Relaxed structures from a DFT study of interstitial C at the coincidence interface of Al3Sc(111) with two sheets of graphene

They can include metastable forms and reference structures, such as a clean host or a free molecule. Learned potentials proposed many of the starting structures, and made any amorphous part.

A periodic cell (Al54C65Sc18), relaxed in r2SCAN+rVV10 with the first 44 atoms held:
137
Lattice="8.6554 4.9972 0 -8.6554 4.9972 0 0 0 22.6063" pbc="T T T"
C -0.731 1.244 16.466
C 2.155 1.244 16.472
C -2.894 2.493 16.453
C -0.009 2.493 16.47
C 1.433 2.492 16.475
C 4.319 2.493 16.47
C -5.058 3.741 16.466
C -2.172 3.741 16.467
C -0.73 3.742 16.472
C 2.155 3.742 16.477
C 3.598 3.743 16.466
C 6.482 3.743 16.467
C -7.221 4.992 16.475
C -4.337 4.991 16.477
C -2.893 4.991 16.479
C -0.01 4.992 16.477
C 1.433 4.992 16.479
C 4.319 4.992 16.453
C 5.761 4.992 16.453
C 8.646 4.992 16.477
C -5.058 6.242 16.475
C -2.172 6.242 16.477
C -0.73 6.241 16.475
C 2.155 6.242 16.467
C 3.598 6.241 16.453
C 6.482 6.241 16.453
C -2.894 7.49 16.472
C -0.008 7.489 16.477
C 1.434 7.49 16.472
C 4.319 7.49 16.453
C -0.73 8.739 16.479
C 2.155 8.739 16.47
Al -2.2 2.061 20.087
Al 0.738 2.064 20.078
Al -6.503 4.604 20.078
Al -0.728 4.604 20.079
Al 5.04 4.607 20.087
Al -5.081 7.057 20.078
Al -2.149 7.057 20.079
Al 0.686 7.061 20.079
Al 3.625 7.058 20.087
Sc -3.615 4.575 20.22
Sc 2.155 4.575 20.22
Sc 7.925 4.575 20.22
Al -0.734 1.252 2.317
Sc 2.158 1.26 2.317
Al -5.068 3.755 2.314
Al -2.186 3.76 2.301
Al 0.704 3.75 2.313
Al 3.594 3.756 2.317
Al 6.481 3.759 2.335
Al 2.15 6.246 2.301
Sc 5.033 6.249 2.302
Al -3.618 6.257 2.315
Sc -0.739 6.255 2.302
Al 0.701 8.758 2.315
Al -2.179 2.106 4.644
Al 0.716 7.088 4.647
Al 0.71 2.095 4.678
Al 3.607 2.106 4.707
Al -6.504 4.596 4.679
Sc -3.631 4.599 4.674
Al -0.746 4.606 4.657
Sc 2.145 4.583 4.675
Al 5.04 4.587 4.696
Sc 7.94 4.608 4.731
Al -2.18 7.103 4.695
Al 3.6 7.078 4.66
Al -3.642 2.974 7.049
Sc -0.771 2.977 6.968
Al 0.726 5.399 7.046
Al 6.422 5.511 7.007
Al -0.695 7.852 7.01
Sc 2.165 7.884 6.973
Al 2.128 2.915 7.094
Sc 5.098 2.973 7.14
Al -5.093 5.431 7.091
Al -2.241 5.422 7.063
Al 3.551 5.387 7.059
Al 0.56 0.355 7.274
Al 7.024 4.087 9.337
Sc 4.983 6.256 9.35
C 0.189 0.145 9.409
Al -5.003 3.786 9.415
Al 0.746 3.818 9.421
Sc -0.775 6.239 9.352
Sc 2.033 1.208 9.487
Al 3.51 3.749 9.499
Al -2.334 3.854 9.492
Al 2.14 6.099 9.487
Al -3.68 6.221 9.509
Al -0.927 1.682 9.628
Al 0.965 8.406 9.65
C -2.055 1.293 13.105
C 0.828 1.293 13.099
C -4.221 2.543 13.105
C -1.334 2.543 13.113
C 0.107 2.544 13.111
C 2.994 2.544 13.103
C -6.383 3.791 13.112
C -3.498 3.792 13.111
C -2.057 3.792 13.117
C 0.83 3.792 13.123
C 2.271 3.793 13.119
C 5.158 3.791 13.106
C -8.549 5.04 13.11
C -5.661 5.04 13.101
C -4.219 5.041 13.111
C -1.334 5.041 13.123
C 0.108 5.041 13.13
C 2.992 5.041 13.119
C 4.434 5.04 13.103
C 7.321 5.04 13.11
C -6.383 6.29 13.092
C -3.498 6.29 13.111
C -2.056 6.29 13.12
C 0.829 6.29 13.134
C 2.271 6.29 13.126
C 5.157 6.29 13.096
C -4.22 7.54 13.108
C -1.334 7.539 13.121
C 0.107 7.538 13.128
C 2.993 7.539 13.116
C -2.056 8.789 13.112
C 0.829 8.789 13.115
Al 0.736 0.435 22.519
Al -3.618 2.887 22.518
Al 2.154 2.89 22.526
Al -5.079 5.43 22.524
Al -2.152 5.432 22.517
Al 0.688 5.427 22.516
Al 3.619 5.427 22.518
Al 6.465 5.427 22.524
Al -0.731 7.891 22.524
Sc -0.732 2.916 22.582
Sc 5.042 2.919 22.595
Sc 2.151 7.913 22.581

A periodic cell (Al54C64Sc18), relaxed in r2SCAN+rVV10 with the first 44 atoms held:
136
Lattice="8.6554 4.9972 0 -8.6554 4.9972 0 0 0 22.6063" pbc="T T T"
C -0.731 1.244 16.466
C 2.155 1.244 16.472
C -2.894 2.493 16.453
C -0.009 2.493 16.47
C 1.433 2.492 16.475
C 4.319 2.493 16.47
C -5.058 3.741 16.466
C -2.172 3.741 16.467
C -0.73 3.742 16.472
C 2.155 3.742 16.477
C 3.598 3.743 16.466
C 6.482 3.743 16.467
C -7.221 4.992 16.475
C -4.337 4.991 16.477
C -2.893 4.991 16.479
C -0.01 4.992 16.477
C 1.433 4.992 16.479
C 4.319 4.992 16.453
C 5.761 4.992 16.453
C 8.646 4.992 16.477
C -5.058 6.242 16.475
C -2.172 6.242 16.477
C -0.73 6.241 16.475
C 2.155 6.242 16.467
C 3.598 6.241 16.453
C 6.482 6.241 16.453
C -2.894 7.49 16.472
C -0.008 7.489 16.477
C 1.434 7.49 16.472
C 4.319 7.49 16.453
C -0.73 8.739 16.479
C 2.155 8.739 16.47
Al -2.2 2.061 20.087
Al 0.738 2.064 20.078
Al -6.503 4.604 20.078
Al -0.728 4.604 20.079
Al 5.04 4.607 20.087
Al -5.081 7.057 20.078
Al -2.149 7.057 20.079
Al 0.686 7.061 20.079
Al 3.625 7.058 20.087
Sc -3.615 4.575 20.22
Sc 2.155 4.575 20.22
Sc 7.925 4.575 20.22
Al -0.734 1.255 2.308
Sc 2.151 1.255 2.303
Al -5.061 3.754 2.309
Al -2.179 3.755 2.308
Al 0.709 3.754 2.308
Al 3.591 3.755 2.307
Al 6.479 3.754 2.309
Al -3.619 6.251 2.308
Sc -0.734 6.252 2.303
Al 2.151 6.252 2.308
Sc 5.036 6.252 2.303
Al 0.706 8.752 2.307
Al -2.179 2.091 4.668
Al 0.709 2.091 4.669
Al 3.592 2.092 4.668
Al -6.506 4.591 4.669
Sc -3.621 4.591 4.674
Al -0.735 4.59 4.669
Sc 2.149 4.591 4.673
Al 5.035 4.591 4.669
Sc 7.92 4.591 4.674
Al -2.175 7.088 4.67
Al 0.706 7.089 4.668
Al 3.595 7.088 4.669
Sc -0.738 2.929 7.003
Sc 5.033 2.929 7.003
Sc 2.147 7.926 7.002
Al 0.683 0.417 7.065
Al -3.623 2.958 7.063
Al 2.148 2.958 7.063
Al -5.045 5.416 7.064
Al -2.203 5.414 7.066
Al 0.726 5.415 7.065
Al 3.568 5.414 7.063
Al 6.496 5.415 7.064
Al -0.737 7.955 7.064
Sc 2.145 1.271 9.362
Sc -0.74 6.266 9.362
Sc 5.03 6.268 9.359
Al -0.741 1.238 9.498
Al -5.041 3.782 9.498
Al -2.21 3.783 9.505
Al 0.73 3.783 9.505
Al 3.561 3.783 9.496
Al 6.499 3.782 9.505
Al -3.625 6.238 9.507
Al 2.146 6.239 9.504
Al 0.677 8.78 9.503
C 0.059 0.162 13.133
C -2.104 1.412 13.12
C 0.779 1.411 13.121
C 2.223 1.412 13.114
C -4.269 2.662 13.12
C -1.383 2.661 13.126
C 0.059 2.661 13.128
C 2.945 2.662 13.121
C 4.387 2.661 13.129
C -6.433 3.91 13.132
C -3.547 3.91 13.128
C -2.105 3.91 13.131
C 0.781 3.91 13.133
C 2.223 3.911 13.131
C 5.109 3.909 13.128
C 6.551 3.91 13.136
C -5.71 5.158 13.122
C -4.268 5.16 13.13
C -1.383 5.159 13.139
C 0.059 5.16 13.142
C 2.944 5.159 13.13
C 4.386 5.159 13.12
C 7.272 5.159 13.132
C -3.547 6.408 13.133
C -2.105 6.409 13.141
C 0.78 6.409 13.145
C 2.223 6.409 13.136
C 5.108 6.409 13.111
C -1.383 7.658 13.145
C 0.059 7.658 13.147
C 2.944 7.658 13.13
C 0.78 8.907 13.138
Al 0.732 0.431 22.518
Al -3.618 2.888 22.52
Al 2.152 2.887 22.518
Al -5.081 5.427 22.518
Al -2.153 5.428 22.518
Al 0.689 5.427 22.518
Al 3.617 5.428 22.518
Al 6.46 5.427 22.519
Al -0.733 7.884 22.519
Sc -0.732 2.916 22.58
Sc 5.038 2.916 22.58
Sc 2.152 7.913 22.58

A slab (Al54C65Sc18), relaxed in r2SCAN+rVV10 with the first 44 atoms held:
137
Lattice="8.6554 4.9972 0 -8.6554 4.9972 0 0 0 32.02" pbc="T T F"
C -2.894 2.493 9.842
C 4.319 4.992 9.841
C 5.761 4.992 9.842
C 3.598 6.241 9.842
C 6.482 6.241 9.841
C 4.319 7.49 9.841
C -0.731 1.244 9.855
C 2.155 1.244 9.86
C -0.009 2.493 9.859
C 1.433 2.492 9.864
C 4.319 2.493 9.859
C -5.058 3.741 9.855
C -2.172 3.741 9.856
C -0.73 3.742 9.86
C 2.155 3.742 9.866
C 3.598 3.743 9.855
C 6.482 3.743 9.856
C -7.221 4.992 9.864
C -4.337 4.991 9.866
C -2.893 4.991 9.867
C -0.01 4.992 9.865
C 1.433 4.992 9.867
C 8.646 4.992 9.866
C -5.058 6.242 9.864
C -2.172 6.242 9.865
C -0.73 6.241 9.863
C 2.155 6.242 9.856
C -2.894 7.49 9.86
C -0.008 7.489 9.865
C 1.434 7.49 9.86
C -0.73 8.739 9.867
C 2.155 8.739 9.859
Al -2.2 2.061 13.476
Al 0.738 2.064 13.467
Al -6.503 4.604 13.467
Al -0.728 4.604 13.467
Al 5.04 4.607 13.476
Al -5.081 7.057 13.467
Al -2.149 7.057 13.467
Al 0.686 7.061 13.467
Al 3.625 7.058 13.476
Sc -3.615 4.575 13.609
Sc 2.155 4.575 13.609
Sc 7.925 4.575 13.609
C 0.032 0.039 6.488
C -2.131 1.288 6.487
C 0.753 1.287 6.488
C 2.196 1.288 6.488
C -4.295 2.537 6.487
C -1.411 2.537 6.487
C 0.032 2.537 6.488
C 2.917 2.537 6.488
C 4.36 2.537 6.488
C -6.459 3.786 6.488
C -3.575 3.786 6.487
C -2.131 3.786 6.488
C 0.753 3.786 6.488
C 2.196 3.786 6.488
C 5.081 3.786 6.487
C 6.524 3.786 6.487
C -5.739 5.035 6.488
C -4.295 5.036 6.488
C -1.411 5.035 6.488
C 0.032 5.036 6.488
C 2.917 5.035 6.487
C 4.36 5.036 6.486
C 7.244 5.035 6.487
C -3.575 6.285 6.488
C -2.131 6.285 6.488
C 0.753 6.285 6.488
C 2.196 6.285 6.487
C 5.081 6.285 6.486
C -1.411 7.534 6.488
C 0.032 7.534 6.488
C 2.917 7.534 6.487
C 0.753 8.783 6.488
Al 0.731 0.431 15.908
Al -3.617 2.889 15.911
Al 2.153 2.887 15.911
Al -5.08 5.427 15.91
Al -2.154 5.429 15.908
Al 0.687 5.429 15.908
Al 3.615 5.428 15.909
Al 6.46 5.428 15.908
Al -0.733 7.889 15.912
Sc -0.732 2.917 15.972
Sc 5.038 2.918 15.973
Sc 2.153 7.915 15.973
Al -0.734 1.249 18.303
Sc 2.154 1.248 18.298
Al -5.06 3.75 18.316
Al -2.182 3.759 18.306
Al 0.709 3.755 18.302
Al 3.59 3.75 18.31
Al 6.476 3.759 18.316
Al -3.621 6.253 18.312
Sc -0.738 6.26 18.299
Al 2.146 6.254 18.309
Sc 5.032 6.25 18.301
Al 0.705 8.751 18.313
Al -2.181 2.089 20.638
Al 0.722 2.078 20.634
Al -0.739 4.607 20.636
Al 3.595 2.088 20.673
Al -6.497 4.573 20.678
Sc -3.611 4.581 20.702
Sc 2.138 4.584 20.679
Al 5.018 4.602 20.677
Sc 7.914 4.602 20.702
Al -2.188 7.106 20.675
Al 0.706 7.094 20.673
Al 3.594 7.069 20.677
Sc -0.699 2.949 22.942
Sc 5.021 2.943 23.026
Al -7.938 5.391 23.046
Al -2.205 5.452 23.044
Sc 2.155 7.905 23.027
Al -3.632 2.922 23.097
Al 2.155 2.944 23.065
Al -5.027 5.398 23.112
Al 0.721 5.421 23.068
Al 3.533 5.39 23.08
Al 6.462 5.419 23.098
Al -0.743 7.976 23.11
C -2.202 2.082 24.3
Sc -0.788 6.222 25.349
Sc 2.086 1.245 25.352
Al -0.739 1.24 25.485
Al 0.67 3.747 25.544
Al 3.468 3.721 25.529
Al -2.21 3.775 25.484
Al -3.684 6.233 25.528
Al 2.046 6.183 25.533
Sc 4.92 6.199 25.485
Al 0.644 8.724 25.529
Al -5.12 3.785 25.609
Al -2.188 8.699 25.615

A slab (Al54C65Sc18), relaxed in r2SCAN+rVV10 with the first 44 atoms held:
137
Lattice="8.6554 4.9972 0 -8.6554 4.9972 0 0 0 32.02" pbc="T T F"
C -2.894 2.493 9.842
C 4.319 4.992 9.841
C 5.761 4.992 9.842
C 3.598 6.241 9.842
C 6.482 6.241 9.841
C 4.319 7.49 9.841
C -0.731 1.244 9.855
C 2.155 1.244 9.86
C -0.009 2.493 9.859
C 1.433 2.492 9.864
C 4.319 2.493 9.859
C -5.058 3.741 9.855
C -2.172 3.741 9.856
C -0.73 3.742 9.86
C 2.155 3.742 9.866
C 3.598 3.743 9.855
C 6.482 3.743 9.856
C -7.221 4.992 9.864
C -4.337 4.991 9.866
C -2.893 4.991 9.867
C -0.01 4.992 9.865
C 1.433 4.992 9.867
C 8.646 4.992 9.866
C -5.058 6.242 9.864
C -2.172 6.242 9.865
C -0.73 6.241 9.863
C 2.155 6.242 9.856
C -2.894 7.49 9.86
C -0.008 7.489 9.865
C 1.434 7.49 9.86
C -0.73 8.739 9.867
C 2.155 8.739 9.859
Al -2.2 2.061 13.476
Al 0.738 2.064 13.467
Al -6.503 4.604 13.467
Al -0.728 4.604 13.467
Al 5.04 4.607 13.476
Al -5.081 7.057 13.467
Al -2.149 7.057 13.467
Al 0.686 7.061 13.467
Al 3.625 7.058 13.476
Sc -3.615 4.575 13.609
Sc 2.155 4.575 13.609
Sc 7.925 4.575 13.609
C -2.133 1.234 6.479
C 0.751 1.233 6.481
C -4.297 2.483 6.479
C -1.412 2.483 6.479
C 0.031 2.483 6.48
C 2.915 2.483 6.481
C -6.46 3.732 6.48
C -3.576 3.732 6.479
C -2.133 3.732 6.48
C 0.751 3.732 6.481
C 2.195 3.732 6.481
C 5.079 3.732 6.479
C -8.624 4.982 6.481
C -5.74 4.981 6.481
C -4.297 4.982 6.481
C -1.412 4.981 6.48
C 0.031 4.982 6.481
C 2.915 4.981 6.48
C 4.359 4.982 6.479
C 7.243 4.981 6.48
C -6.46 6.231 6.481
C -3.576 6.231 6.481
C -2.133 6.231 6.481
C 0.751 6.231 6.48
C 2.195 6.231 6.48
C 5.079 6.231 6.478
C -4.297 7.48 6.48
C -1.412 7.48 6.48
C 0.031 7.48 6.481
C 2.915 7.48 6.479
C -2.133 8.73 6.48
C 0.751 8.729 6.481
Al 0.731 0.431 15.907
Al -3.617 2.89 15.912
Al 2.155 2.887 15.911
Al -5.08 5.429 15.908
Al -2.155 5.43 15.909
Al 0.689 5.427 15.908
Al 3.62 5.426 15.908
Al 6.459 5.425 15.909
Al -0.736 7.885 15.911
Sc -0.731 2.916 15.966
Sc 5.038 2.915 15.985
Sc 2.153 7.913 15.965
Al -0.736 1.251 18.301
Sc 2.152 1.255 18.301
Al 3.597 3.748 18.319
Al 6.473 3.748 18.32
Al -5.06 3.756 18.302
Al -2.181 3.755 18.302
Al 0.711 3.754 18.302
Al 2.152 6.248 18.301
Sc 5.037 6.247 18.302
Al -3.62 6.256 18.318
Sc -0.737 6.251 18.301
Al 0.702 8.751 18.301
Al -2.181 2.088 20.66
Al 0.71 2.089 20.661
Al 3.604 2.099 20.686
Al -6.507 4.592 20.665
Sc -3.622 4.581 20.676
Al -0.737 4.591 20.662
Sc 2.142 4.592 20.674
Al 5.034 4.573 20.687
Sc 7.924 4.593 20.674
Al -2.191 7.095 20.686
Al 0.703 7.086 20.662
Al 3.596 7.084 20.662
Sc -0.738 2.926 22.985
Al 2.131 2.938 23.05
Al -5.063 5.404 23.049
Al -2.183 5.405 23.046
Al -0.722 7.936 23.048
Sc 2.148 7.923 22.988
Al 0.677 0.409 23.074
Al -3.623 2.964 23.079
Al 0.731 5.407 23.072
Al 3.571 5.433 23.053
Al 6.493 5.434 23.052
Sc 5.033 2.923 23.178
Sc 2.167 1.276 25.356
Al 3.346 3.9 25.439
Al 6.722 3.907 25.439
Al -3.624 5.964 25.435
Sc 5.03 6.239 25.359
Sc -0.764 6.276 25.355
Al -0.703 1.292 25.547
Al -2.175 3.716 25.548
Al 0.663 3.776 25.546
Al 2.111 6.288 25.547
Al 0.744 8.775 25.543
C 5.037 2.918 25.622
Al -5.074 3.712 25.552

A slab (Al54C65Sc18), relaxed in r2SCAN+rVV10 with the first 44 atoms held:
137
Lattice="8.6554 4.9972 0 -8.6554 4.9972 0 0 0 32.02" pbc="T T F"
C -2.894 2.493 9.842
C 4.319 4.992 9.841
C 5.761 4.992 9.842
C 3.598 6.241 9.842
C 6.482 6.241 9.841
C 4.319 7.49 9.841
C -0.731 1.244 9.855
C 2.155 1.244 9.86
C -0.009 2.493 9.859
C 1.433 2.492 9.864
C 4.319 2.493 9.859
C -5.058 3.741 9.855
C -2.172 3.741 9.856
C -0.73 3.742 9.86
C 2.155 3.742 9.866
C 3.598 3.743 9.855
C 6.482 3.743 9.856
C -7.221 4.992 9.864
C -4.337 4.991 9.866
C -2.893 4.991 9.867
C -0.01 4.992 9.865
C 1.433 4.992 9.867
C 8.646 4.992 9.866
C -5.058 6.242 9.864
C -2.172 6.242 9.865
C -0.73 6.241 9.863
C 2.155 6.242 9.856
C -2.894 7.49 9.86
C -0.008 7.489 9.865
C 1.434 7.49 9.86
C -0.73 8.739 9.867
C 2.155 8.739 9.859
Al -2.2 2.061 13.476
Al 0.738 2.064 13.467
Al -6.503 4.604 13.467
Al -0.728 4.604 13.467
Al 5.04 4.607 13.476
Al -5.081 7.057 13.467
Al -2.149 7.057 13.467
Al 0.686 7.061 13.467
Al 3.625 7.058 13.476
Sc -3.615 4.575 13.609
Sc 2.155 4.575 13.609
Sc 7.925 4.575 13.609
C -2.064 1.232 6.483
C 0.82 1.232 6.485
C -4.228 2.481 6.483
C -1.343 2.481 6.484
C 0.1 2.481 6.485
C 2.984 2.481 6.485
C -6.392 3.731 6.484
C -3.507 3.73 6.484
C -2.064 3.73 6.484
C 0.82 3.73 6.485
C 2.264 3.73 6.485
C 5.148 3.73 6.484
C -8.556 4.98 6.485
C -5.671 4.979 6.485
C -4.228 4.98 6.485
C -1.343 4.979 6.485
C 0.1 4.98 6.485
C 2.984 4.979 6.484
C 4.428 4.98 6.483
C 7.312 4.979 6.484
C -6.392 6.229 6.485
C -3.507 6.229 6.485
C -2.064 6.229 6.485
C 0.82 6.229 6.484
C 2.264 6.229 6.484
C 5.148 6.229 6.482
C -4.228 7.478 6.485
C -1.343 7.478 6.485
C 0.1 7.478 6.485
C 2.984 7.478 6.483
C -2.064 8.728 6.484
C 0.82 8.727 6.485
Al 0.736 0.432 15.907
Al -3.618 2.885 15.907
Al 2.154 2.888 15.914
Al -5.08 5.427 15.913
Al -2.152 5.429 15.905
Al 0.688 5.425 15.904
Al 3.619 5.425 15.906
Al 6.465 5.425 15.912
Al -0.731 7.888 15.912
Sc -0.732 2.914 15.971
Sc 5.042 2.916 15.984
Sc 2.152 7.91 15.97
Al -0.734 1.249 18.31
Sc 2.158 1.255 18.311
Al 0.704 3.746 18.308
Al -5.067 3.751 18.309
Al -2.184 3.756 18.297
Al 3.594 3.751 18.312
Al 6.482 3.754 18.327
Sc -0.738 6.249 18.296
Al 2.151 6.242 18.296
Sc 5.034 6.245 18.296
Al -3.618 6.252 18.31
Al 0.703 8.752 18.309
Al -2.177 2.102 20.64
Al 0.719 7.081 20.641
Al 0.71 2.09 20.675
Al 3.608 2.1 20.699
Al -6.503 4.588 20.674
Sc -3.629 4.594 20.669
Al -0.744 4.598 20.654
Sc 2.147 4.578 20.67
Al 5.041 4.581 20.688
Sc 7.94 4.601 20.716
Al -2.179 7.096 20.687
Al 3.601 7.073 20.656
Al -3.638 2.967 23.042
Sc -0.769 2.969 22.977
Al 0.728 5.393 23.04
Al 6.429 5.497 22.992
Al -0.694 7.852 22.997
Sc 2.169 7.875 22.977
Al 2.13 2.917 23.085
Sc 5.098 2.964 23.131
Al -5.083 5.419 23.083
Al -2.234 5.417 23.054
Al 3.557 5.382 23.051
Al 0.58 0.355 23.227
C 0.204 0.147 25.341
Al 7.036 4.087 25.331
Sc -0.767 6.243 25.33
Sc 5.001 6.249 25.326
Sc 2.041 1.204 25.436
Al -4.997 3.772 25.446
Al 0.747 3.816 25.448
Al 3.522 3.745 25.509
Al -2.317 3.848 25.493
Al 2.152 6.102 25.492
Al -3.672 6.217 25.515
Al -0.911 1.674 25.677
Al 0.969 8.409 25.671

A slab (Al54C64Sc18), relaxed in r2SCAN+rVV10 with the first 44 atoms held:
136
Lattice="8.6554 4.9972 0 -8.6554 4.9972 0 0 0 32.02" pbc="T T F"
C -2.894 2.493 9.842
C 4.319 4.992 9.841
C 5.761 4.992 9.842
C 3.598 6.241 9.842
C 6.482 6.241 9.841
C 4.319 7.49 9.841
C -0.731 1.244 9.855
C 2.155 1.244 9.86
C -0.009 2.493 9.859
C 1.433 2.492 9.864
C 4.319 2.493 9.859
C -5.058 3.741 9.855
C -2.172 3.741 9.856
C -0.73 3.742 9.86
C 2.155 3.742 9.866
C 3.598 3.743 9.855
C 6.482 3.743 9.856
C -7.221 4.992 9.864
C -4.337 4.991 9.866
C -2.893 4.991 9.867
C -0.01 4.992 9.865
C 1.433 4.992 9.867
C 8.646 4.992 9.866
C -5.058 6.242 9.864
C -2.172 6.242 9.865
C -0.73 6.241 9.863
C 2.155 6.242 9.856
C -2.894 7.49 9.86
C -0.008 7.489 9.865
C 1.434 7.49 9.86
C -0.73 8.739 9.867
C 2.155 8.739 9.859
Al -2.2 2.061 13.476
Al 0.738 2.064 13.467
Al -6.503 4.604 13.467
Al -0.728 4.604 13.467
Al 5.04 4.607 13.476
Al -5.081 7.057 13.467
Al -2.149 7.057 13.467
Al 0.686 7.061 13.467
Al 3.625 7.058 13.476
Sc -3.615 4.575 13.609
Sc 2.155 4.575 13.609
Sc 7.925 4.575 13.609
C -2.116 1.27 6.479
C 0.769 1.269 6.481
C -4.28 2.519 6.479
C -1.395 2.518 6.479
C 0.048 2.519 6.48
C 2.933 2.518 6.481
C -6.443 3.768 6.48
C -3.559 3.768 6.48
C -2.116 3.768 6.48
C 0.769 3.768 6.481
C 2.212 3.768 6.481
C 5.096 3.768 6.479
C -8.607 5.017 6.481
C -5.723 5.017 6.481
C -4.28 5.017 6.481
C -1.395 5.017 6.481
C 0.048 5.017 6.481
C 2.933 5.017 6.48
C 4.376 5.017 6.479
C 7.26 5.017 6.48
C -6.443 6.267 6.481
C -3.559 6.266 6.481
C -2.116 6.267 6.481
C 0.769 6.266 6.48
C 2.212 6.267 6.48
C 5.096 6.266 6.478
C -4.28 7.516 6.48
C -1.395 7.516 6.48
C 0.048 7.516 6.481
C 2.933 7.516 6.479
C -2.116 8.765 6.48
C 0.769 8.765 6.481
Al 0.732 0.431 15.909
Al -3.618 2.888 15.911
Al 2.152 2.887 15.91
Al -5.081 5.427 15.909
Al -2.153 5.428 15.909
Al 0.689 5.427 15.909
Al 3.617 5.428 15.91
Al 6.46 5.427 15.91
Al -0.733 7.884 15.91
Sc -0.732 2.916 15.972
Sc 5.037 2.916 15.972
Sc 2.152 7.913 15.972
Al -0.735 1.254 18.308
Sc 2.151 1.254 18.301
Al -5.062 3.753 18.309
Al -2.18 3.754 18.308
Al 0.708 3.753 18.309
Al 3.59 3.754 18.308
Al 6.478 3.753 18.309
Al -3.62 6.251 18.307
Sc -0.735 6.251 18.301
Al 2.15 6.251 18.307
Sc 5.036 6.251 18.302
Al 0.705 8.751 18.307
Al -2.179 2.09 20.669
Al 0.709 2.09 20.67
Al 3.591 2.091 20.669
Al -6.507 4.589 20.67
Sc -3.622 4.59 20.677
Al -0.737 4.589 20.67
Sc 2.148 4.59 20.677
Al 5.034 4.589 20.67
Sc 7.918 4.59 20.677
Al -2.177 7.087 20.67
Al 0.706 7.088 20.669
Al 3.594 7.087 20.67
Sc -0.739 2.928 23.008
Sc 5.032 2.928 23.008
Sc 2.147 7.925 23.008
Al 0.681 0.415 23.068
Al -3.624 2.957 23.067
Al 2.147 2.957 23.067
Al -5.045 5.413 23.068
Al -2.204 5.412 23.068
Al 0.726 5.413 23.068
Al 3.566 5.412 23.068
Al 6.496 5.413 23.068
Al -0.739 7.954 23.067
Sc 2.144 1.268 25.352
Sc -0.741 6.266 25.352
Sc 5.029 6.266 25.352
Al -0.741 1.243 25.52
Al -5.045 3.779 25.52
Al -2.206 3.779 25.52
Al 0.725 3.779 25.52
Al 3.564 3.779 25.52
Al 6.495 3.779 25.52
Al -3.626 6.24 25.521
Al 2.145 6.24 25.52
Al 0.679 8.776 25.52

A slab (Al54C65Sc18), relaxed in r2SCAN+rVV10 with the first 44 atoms held:
137
Lattice="8.6554 4.9972 0 -8.6554 4.9972 0 0 0 32.02" pbc="T T F"
C -2.894 2.493 9.842
C 4.319 4.992 9.841
C 5.761 4.992 9.842
C 3.598 6.241 9.842
C 6.482 6.241 9.841
C 4.319 7.49 9.841
C -0.731 1.244 9.855
C 2.155 1.244 9.86
C -0.009 2.493 9.859
C 1.433 2.492 9.864
C 4.319 2.493 9.859
C -5.058 3.741 9.855
C -2.172 3.741 9.856
C -0.73 3.742 9.86
C 2.155 3.742 9.866
C 3.598 3.743 9.855
C 6.482 3.743 9.856
C -7.221 4.992 9.864
C -4.337 4.991 9.866
C -2.893 4.991 9.867
C -0.01 4.992 9.865
C 1.433 4.992 9.867
C 8.646 4.992 9.866
C -5.058 6.242 9.864
C -2.172 6.242 9.865
C -0.73 6.241 9.863
C 2.155 6.242 9.856
C -2.894 7.49 9.86
C -0.008 7.489 9.865
C 1.434 7.49 9.86
C -0.73 8.739 9.867
C 2.155 8.739 9.859
Al -2.2 2.061 13.476
Al 0.738 2.064 13.467
Al -6.503 4.604 13.467
Al -0.728 4.604 13.467
Al 5.04 4.607 13.476
Al -5.081 7.057 13.467
Al -2.149 7.057 13.467
Al 0.686 7.061 13.467
Al 3.625 7.058 13.476
Sc -3.615 4.575 13.609
Sc 2.155 4.575 13.609
Sc 7.925 4.575 13.609
C -3.932 4.36 4.91
C -3.539 3.675 6.196
C -4.329 5.037 6.195
C -2.083 3.724 6.446
C -5.785 4.987 6.447
C -3.556 6.273 6.444
C 4.343 7.436 6.439
C 0.748 1.232 6.541
C -1.396 2.481 6.512
C 0.04 2.483 6.54
C 2.915 2.488 6.508
C -6.467 3.742 6.456
C 0.756 3.73 6.524
C 2.201 3.725 6.521
C 5.086 3.736 6.536
C -8.625 4.982 6.523
C -1.401 4.97 6.457
C 0.038 4.978 6.505
C 2.919 4.979 6.521
C 4.357 4.976 6.535
C 7.242 4.987 6.519
C -6.472 6.23 6.514
C -2.135 6.242 6.455
C 0.754 6.23 6.504
C 2.197 6.225 6.502
C 5.076 6.218 6.506
C 6.528 6.224 6.505
C -4.289 7.491 6.511
C -1.41 7.484 6.503
C 0.033 7.479 6.504
C 2.922 7.468 6.453
C -2.132 8.73 6.52
C 0.749 8.731 6.504
Al 0.732 0.431 15.909
Al -3.618 2.888 15.911
Al 2.152 2.887 15.91
Al -5.082 5.427 15.909
Al -2.153 5.428 15.909
Al 0.689 5.427 15.909
Al 3.617 5.428 15.91
Al 6.46 5.427 15.91
Al -0.733 7.884 15.91
Sc -0.732 2.916 15.972
Sc 5.037 2.916 15.972
Sc 2.152 7.913 15.972
Al -0.735 1.254 18.307
Sc 2.151 1.254 18.301
Al -5.062 3.753 18.309
Al -2.18 3.754 18.308
Al 0.709 3.753 18.309
Al 3.59 3.754 18.308
Al 6.478 3.753 18.309
Al -3.62 6.251 18.307
Sc -0.735 6.251 18.301
Al 2.15 6.251 18.307
Sc 5.036 6.251 18.302
Al 0.705 8.751 18.307
Al -2.179 2.091 20.669
Al 0.709 2.09 20.67
Al 3.591 2.091 20.669
Al -6.507 4.589 20.67
Sc -3.622 4.59 20.677
Al -0.737 4.589 20.67
Sc 2.148 4.59 20.677
Al 5.034 4.589 20.67
Sc 7.918 4.59 20.677
Al -2.177 7.087 20.67
Al 0.706 7.088 20.669
Al 3.594 7.087 20.67
Sc -0.738 2.928 23.008
Sc 5.032 2.928 23.008
Sc 2.146 7.925 23.008
Al 0.681 0.415 23.068
Al -3.624 2.957 23.067
Al 2.147 2.957 23.067
Al -5.045 5.413 23.068
Al -2.204 5.412 23.068
Al 0.726 5.413 23.068
Al 3.566 5.412 23.068
Al 6.496 5.413 23.068
Al -0.738 7.955 23.067
Sc 2.144 1.268 25.352
Sc -0.741 6.266 25.352
Sc 5.029 6.266 25.352
Al -0.741 1.243 25.52
Al -5.046 3.779 25.52
Al -2.206 3.779 25.52
Al 0.725 3.779 25.52
Al 3.564 3.779 25.52
Al 6.495 3.779 25.52
Al -3.626 6.24 25.521
Al 2.144 6.24 25.52
Al 0.679 8.776 25.52
